Relaxed crystal structures

Ti3SnO8 (C2/m), relaxed in HSE06:
{"group": "C2/m", "cell": {"a": 8.492, "b": 5.796, "c": 6.271, "beta": 89.54}, "sites": [["Ti", "2a", 0, 0, 0], ["Sn", "2c", 0, 0, 0.5], ["Ti", "4i", 0.3529, 0, 0.2429], ["O", "8j", 0.4772, 0.2711, 0.2403], ["O", "4i", 0.2198, 0, 0.0322], ["O", "4i", 0.2345, 0, 0.4704]]}

Ti2SnO6 (P42/mnm), relaxed in HSE06:
{"group": "P4_2/mnm", "cell": {"a": 4.64, "c": 9.083}, "sites": [["Sn", "2a", 0, 0, 0], ["Ti", "4e", 0, 0, 0.3342], ["O", "4f", 0.3129, 0.3129, 0], ["O", "8j", 0.3001, 0.3001, 0.3265]]}

Ti2SnO6 (Pbcn), relaxed in HSE06:
{"group": "Pbcn", "cell": {"a": 4.607, "b": 16.714, "c": 4.982}, "sites": [["Ti", "4c", 0, 0.0568, 0.25], ["Sn", "4c", 0, 0.3905, 0.25], ["Ti", "4c", 0, 0.7247, 0.25], ["O", "8d", 0.2677, 0.1293, 0.4067], ["O", "8d", 0.2797, 0.4646, 0.4299], ["O", "8d", 0.2691, 0.7922, 0.4226]]}

TiO2 (C2/m), relaxed in HSE06:
{"group": "C2/m", "cell": {"a": 14.088, "b": 2.955, "c": 4.708, "beta": 91.35}, "sites": [["Ti", "2a", 0, 0, 0], ["Ti", "4i", 0.658, 0, 0.5145], ["O", "4i", 0.0979, 0, 0.305], ["O", "4i", 0.5633, 0, 0.8134], ["O", "4i", 0.2241, 0, 0.6973]]}

Ti2SnO6 (C2/m), relaxed in HSE06:
{"group": "C2/m", "cell": {"a": 14.262, "b": 3.037, "c": 4.829, "beta": 90.54}, "sites": [["Sn", "2a", 0, 0, 0], ["Ti", "4i", 0.6597, 0, 0.508], ["O", "4i", 0.1019, 0, 0.3083], ["O", "4i", 0.5666, 0, 0.8018], ["O", "4i", 0.2225, 0, 0.6872]]}
